Relaxed structures: P-3m1 CaCd2P2(0001) on P42/nmc HfO2(001)

5 cells of CaCd2P2(0001) on 6 of HfO2(001), with [1-100] along [100]; the film is strained by +0.0% and −3.8% in the plane and +1.4% along its normal. The learned potential PET-MAD placed the film on the substrate, for up to three pairs of terminations. DFT then relaxed up to 6 Å on each side of the interface, with the rest of the substrate held and the rest of the film rigid, and the same atoms of each slab alone.

The interface (20 Ca, 40 Cd, 42 Hf, 84 O and 40 P atoms), relaxed in r2SCAN+rVV10:
226
Lattice="-7.1284 0 0 -3.5642 -10.6927 0 0 0 60.48" pbc="T T F"
O -8.937 -10.685 7.302
O -5.373 -10.685 7.302
O -8.937 -7.121 7.302
O -5.373 -7.121 7.302
O -5.373 -3.557 7.302
O -1.809 -3.557 7.302
Hf -8.933 -8.903 8.246
Hf -5.369 -8.903 8.246
Hf -5.369 -5.339 8.246
Hf -1.805 -5.339 8.246
Hf -5.369 -1.775 8.246
Hf -1.805 -1.775 8.246
O -7.15 -8.902 9.18
O -3.586 -8.902 9.18
O -7.15 -5.337 9.18
O -3.586 -5.337 9.18
O -7.15 -1.773 9.18
O -3.586 -1.773 9.18
O -8.932 -10.686 9.911
O -5.367 -10.686 9.911
O -8.932 -7.122 9.911
O -5.367 -7.122 9.911
O -5.367 -3.558 9.911
O -1.803 -3.558 9.911
Hf -7.152 -7.128 10.885
Hf -3.588 -7.128 10.885
Hf -7.152 -3.563 10.885
Hf -3.588 -3.563 10.885
Hf -3.588 0.001 10.885
Hf -0.024 0.001 10.885
O -7.133 -8.91 11.883
O -3.569 -8.91 11.883
O -7.133 -5.346 11.883
O -3.569 -5.346 11.883
O -7.133 -1.781 11.883
O -3.569 -1.781 11.883
O -8.909 -7.128 12.481
O -5.345 -7.128 12.481
O -5.345 -3.564 12.481
O -1.78 -3.564 12.481
O -5.345 0 12.481
O -1.78 0 12.481
Hf -8.911 -8.911 13.494
Hf -5.346 -8.911 13.494
Hf -5.346 -5.346 13.494
Hf -1.782 -5.346 13.494
Hf -5.346 -1.782 13.494
Hf -1.782 -1.782 13.494
O -7.128 -8.911 14.533
O -3.564 -8.911 14.533
O -7.128 -5.346 14.533
O -3.564 -5.346 14.533
O -7.128 -1.782 14.533
O -3.564 -1.782 14.533
O -8.911 -7.128 15.032
O -5.346 -7.128 15.032
O -5.346 -3.564 15.032
O -1.782 -3.564 15.032
O -5.346 0 15.032
O -1.782 0 15.032
Hf -7.128 -7.128 16.071
Hf -3.564 -7.128 16.071
Hf -7.128 -3.564 16.071
Hf -3.564 -3.564 16.071
Hf -3.564 0 16.071
Hf 0 0 16.071
O -7.128 -8.911 17.109
O -3.564 -8.911 17.109
O -7.128 -5.346 17.109
O -3.564 -5.346 17.109
O -7.128 -1.782 17.109
O -3.564 -1.782 17.109
O -8.911 -7.128 17.608
O -5.346 -7.128 17.608
O -5.346 -3.564 17.608
O -1.782 -3.564 17.608
O -5.346 0 17.608
O -1.782 0 17.608
Hf -8.911 -8.911 18.647
Hf -5.346 -8.911 18.647
Hf -5.346 -5.346 18.647
Hf -1.782 -5.346 18.647
Hf -5.346 -1.782 18.647
Hf -1.782 -1.782 18.647
O -7.114 -9.111 19.595
O -3.549 -5.512 19.615
O -7.112 -1.998 19.618
O -3.577 -8.876 19.674
O -7.147 -5.35 19.673
O -3.585 -1.774 19.682
O -1.714 -0.113 20.228
O -8.861 -7.253 20.286
O -5.407 -7.113 20.278
O -5.33 -3.705 20.306
O -1.86 -3.569 20.256
O -5.437 0.001 20.302
Hf -7.106 -10.679 21.161
Hf -3.548 -7.114 21.183
Hf -7.152 -3.558 21.22
Hf -7.128 -7.034 21.322
Hf -3.586 -3.498 21.317
Hf -3.59 -10.583 21.379
O -7.118 -8.894 22.103
O -4.057 -8.791 22.187
O -3.541 -5.354 22.159
O -7.644 -5.298 22.182
O -7.11 -1.781 22.207
O -4.051 -1.712 22.205
O -2.007 -0.102 22.844
O -2.103 -3.38 22.958
O -9.307 -10.49 23.176
O -9.184 -7.28 23.217
O -5.779 -6.91 23.167
O -5.596 -3.708 23.158
Hf -5.668 -8.89 23.714
Hf -2.059 -5.309 23.752
Hf -5.573 -1.752 23.808
Hf -1.987 -1.711 23.989
Hf -9.294 -8.88 24.404
Hf -5.661 -5.34 24.356
O -7.306 -9.098 24.807
O -3.798 -1.751 24.839
O -4.113 -9.163 24.865
O -3.708 -5.29 24.875
O -7.582 -4.987 24.88
O -7.333 -1.664 24.861
Cd -7.118 -0.12 26.871
Cd -6.894 -8.62 27.028
Cd -3.363 -6.281 26.991
Cd -7.147 -4.119 27.032
Cd -3.489 -2.143 27.1
P -9.411 -8.559 27.259
P -5.853 -6.331 27.273
P -5.871 -2.119 27.858
P -2.276 -0.035 27.874
P -2.311 -4.214 27.964
Ca -4.609 -8.573 29.385
Ca -8.178 -6.392 29.4
Ca -4.689 -4.263 29.476
Ca -1.095 -2.115 29.538
Ca -4.66 -0.016 29.458
P -7.026 -8.543 31.097
P -3.463 -6.429 31.105
P -10.591 -10.674 31.162
P -7.034 -4.291 31.173
P -3.477 -2.135 31.197
Cd -9.443 -8.555 32.032
Cd -5.879 -6.416 32.032
Cd -2.315 -4.277 32.032
Cd -5.879 -2.139 32.032
Cd -2.314 0 32.032
Cd -7.006 -8.553 33.96
Cd -3.442 -6.415 33.96
Cd -7.006 -4.277 33.96
Cd -3.442 -2.138 33.96
Cd -7.007 0.001 33.96
P -9.416 -8.554 34.851
P -5.852 -6.415 34.851
P -2.287 -4.277 34.851
P -5.852 -2.138 34.851
P -2.287 0.001 34.851
Ca -4.661 -8.555 36.551
Ca -8.225 -6.416 36.551
Ca -4.661 -4.277 36.551
Ca -1.097 -2.139 36.551
Ca -4.661 0 36.551
P -10.598 -10.692 38.253
P -7.033 -8.553 38.253
P -3.469 -6.415 38.253
P -7.033 -4.276 38.253
P -3.469 -2.137 38.253
Cd -9.443 -8.555 39.14
Cd -5.879 -6.416 39.14
Cd -2.315 -4.277 39.14
Cd -5.879 -2.139 39.14
Cd -2.314 0 39.14
Cd -7.006 -8.553 41.068
Cd -3.442 -6.415 41.068
Cd -7.006 -4.277 41.068
Cd -3.442 -2.138 41.068
Cd -7.007 0.001 41.068
P -9.416 -8.554 41.958
P -5.852 -6.415 41.958
P -2.287 -4.277 41.958
P -5.852 -2.138 41.958
P -2.287 0.001 41.958
Ca -4.661 -8.555 43.658
Ca -8.225 -6.416 43.658
Ca -4.661 -4.277 43.658
Ca -1.097 -2.139 43.658
Ca -4.661 0 43.658
P -10.598 -10.692 45.36
P -7.033 -8.553 45.36
P -3.469 -6.415 45.36
P -7.033 -4.276 45.36
P -3.469 -2.137 45.36
Cd -9.443 -8.555 46.247
Cd -5.879 -6.416 46.247
Cd -2.315 -4.277 46.247
Cd -5.879 -2.139 46.247
Cd -2.314 0 46.247
Cd -7.006 -8.553 48.175
Cd -3.442 -6.415 48.175
Cd -7.006 -4.277 48.175
Cd -3.442 -2.138 48.175
Cd -7.007 0.001 48.175
P -9.419 -8.554 49.044
P -5.854 -6.415 49.044
P -2.29 -4.277 49.044
P -5.854 -2.138 49.044
P -2.29 0 49.044
Ca -4.673 -8.554 50.725
Ca -8.237 -6.415 50.725
Ca -4.673 -4.277 50.725
Ca -1.109 -2.138 50.725
Ca -4.673 0 50.725
P -10.597 -10.691 52.522
P -7.033 -8.552 52.522
P -3.469 -6.414 52.522
P -7.033 -4.275 52.522
P -3.469 -2.137 52.522
Cd -9.446 -8.553 53.12
Cd -5.882 -6.415 53.12
Cd -2.318 -4.276 53.12
Cd -5.882 -2.138 53.12
Cd -2.318 0.001 53.12

The strained slab of P-3m1 CaCd2P2(0001) alone (20 Ca, 40 Cd and 40 P atoms), relaxed in r2SCAN+rVV10:
100
Lattice="-7.1284 0 0 -3.5642 -10.6927 0 0 0 40.32" pbc="T T F"
Cd -7.092 -8.625 7.113
Cd -3.527 -6.486 7.113
Cd -7.092 -4.348 7.113
Cd -3.527 -2.209 7.113
Cd -7.092 -0.071 7.112
P -9.504 -8.624 7.74
P -5.941 -6.486 7.741
P -2.376 -4.348 7.741
P -5.941 -2.209 7.74
P -2.376 -0.07 7.741
Ca -4.735 -8.624 9.518
Ca -8.299 -6.486 9.518
Ca -4.735 -4.347 9.518
Ca -1.17 -2.208 9.518
Ca -4.735 -0.07 9.518
P -7.115 -8.624 11.214
P -3.551 -6.486 11.215
P -7.115 -4.347 11.214
P -3.551 -2.208 11.214
P -7.115 -0.07 11.215
Cd -9.526 -8.624 12.091
Cd -5.962 -6.485 12.091
Cd -2.398 -4.347 12.091
Cd -5.962 -2.208 12.091
Cd -2.398 -0.07 12.091
Cd -7.09 -8.623 14.019
Cd -3.526 -6.484 14.019
Cd -7.09 -4.346 14.019
Cd -3.526 -2.207 14.019
Cd -7.09 -0.069 14.019
P -9.499 -8.623 14.909
P -5.935 -6.484 14.909
P -2.371 -4.346 14.909
P -5.935 -2.207 14.909
P -2.371 -0.069 14.909
Ca -4.744 -8.624 16.609
Ca -8.308 -6.485 16.609
Ca -4.744 -4.347 16.609
Ca -1.18 -2.208 16.609
Ca -4.744 -0.07 16.609
P -7.117 -8.622 18.311
P -3.552 -6.484 18.311
P -7.117 -4.345 18.311
P -3.552 -2.207 18.311
P -7.117 -0.068 18.311
Cd -9.526 -8.624 19.198
Cd -5.962 -6.485 19.198
Cd -2.398 -4.347 19.198
Cd -5.962 -2.208 19.198
Cd -2.398 -0.07 19.198
Cd -7.09 -8.623 21.126
Cd -3.526 -6.484 21.126
Cd -7.09 -4.346 21.126
Cd -3.526 -2.207 21.126
Cd -7.09 -0.069 21.126
P -9.499 -8.623 22.017
P -5.935 -6.484 22.017
P -2.371 -4.346 22.017
P -5.935 -2.207 22.017
P -2.371 -0.069 22.017
Ca -4.744 -8.624 23.717
Ca -8.308 -6.485 23.717
Ca -4.744 -4.347 23.717
Ca -1.18 -2.208 23.717
Ca -4.744 -0.07 23.717
P -7.117 -8.622 25.419
P -3.552 -6.484 25.419
P -7.117 -4.345 25.419
P -3.552 -2.207 25.419
P -7.117 -0.068 25.419
Cd -9.526 -8.624 26.306
Cd -5.962 -6.485 26.306
Cd -2.398 -4.347 26.306
Cd -5.962 -2.208 26.306
Cd -2.398 -0.07 26.306
Cd -7.09 -8.623 28.234
Cd -3.526 -6.484 28.234
Cd -7.09 -4.346 28.234
Cd -3.526 -2.207 28.234
Cd -7.09 -0.069 28.234
P -9.502 -8.623 29.103
P -5.938 -6.485 29.103
P -2.373 -4.346 29.103
P -5.938 -2.207 29.103
P -2.373 -0.069 29.103
Ca -4.756 -8.623 30.784
Ca -8.32 -6.485 30.784
Ca -4.756 -4.346 30.784
Ca -1.192 -2.207 30.784
Ca -4.756 -0.069 30.784
P -7.116 -8.622 32.581
P -3.552 -6.483 32.581
P -7.116 -4.345 32.581
P -3.552 -2.206 32.581
P -7.116 -0.068 32.581
Cd -9.53 -8.622 33.178
Cd -5.965 -6.484 33.178
Cd -2.401 -4.345 33.178
Cd -5.965 -2.207 33.178
Cd -2.401 -0.068 33.178
